Relaxed crystal structures

Sc2SbS (Pnma), relaxed in r2SCAN+rVV10:
{"group": "Pnma", "cell": {"a": 6.676, "b": 3.977, "c": 13.167}, "sites": [["Sc", "4c", 0.1608, 0.25, 0.243], ["Sc", "4c", 0.2386, 0.25, 0.5052], ["Sb", "4c", 0.0936, 0.25, 0.8586], ["S", "4c", 0.4187, 0.25, 0.1033]]}

Sc2SbS (R-3m), relaxed in r2SCAN+rVV10:
{"group": "R-3m", "cell": {"a": 3.87, "c": 19.491}, "sites": [["Sb", "3a", 0, 0, 0], ["S", "3b", 0, 0, 0.5], ["Sc", "6c", 0, 0, 0.2401]]}

La5Sb4S (I4/m), relaxed in r2SCAN+rVV10:
{"group": "I4/m", "cell": {"a": 10.122, "c": 6.43}, "sites": [["La", "2a", 0, 0, 0], ["La", "8h", 0.2097, 0.4022, 0], ["Sb", "8h", 0.0961, 0.6995, 0], ["S", "2b", 0, 0, 0.5]]}

Sc5Sb4S (I4/m), relaxed in r2SCAN+rVV10:
{"group": "I4/m", "cell": {"a": 9.05, "c": 5.767}, "sites": [["Sc", "2a", 0, 0, 0], ["Sc", "8h", 0.2167, 0.401, 0], ["Sb", "8h", 0.0936, 0.6972, 0], ["S", "2b", 0, 0, 0.5]]}

PdSbS (P213), relaxed in r2SCAN+rVV10:
{"group": "P2_13", "cell": {"a": 6.214}, "sites": [["Pd", "4a", 0.0093, 0.0093, 0.0093], ["Sb", "4a", 0.3802, 0.3802, 0.3802], ["S", "4a", 0.6116, 0.6116, 0.6116]]}

La3Sb2S (Fddd), relaxed in r2SCAN+rVV10:
{"group": "Fddd", "origin": 2, "cell": {"a": 8.934, "b": 12.644, "c": 26.789}, "sites": [["La", "16e", 0.3607, 0.125, 0.125], ["La", "32h", 0.1188, 0.3696, 0.2109], ["Sb", "16g", 0.125, 0.125, 0.3765], ["Sb", "16g", 0.125, 0.125, 0.5434], ["S", "16g", 0.125, 0.125, 0.0415]]}

La3Sb2S (P-3m1), relaxed in r2SCAN+rVV10:
{"group": "P-3m1", "cell": {"a": 4.471, "c": 10.893}, "sites": [["S", "1a", 0, 0, 0], ["La", "2d", "1/3", "2/3", 0.1486], ["Sb", "2d", "1/3", "2/3", 0.6779], ["La", "1b", 0, 0, 0.5]]}
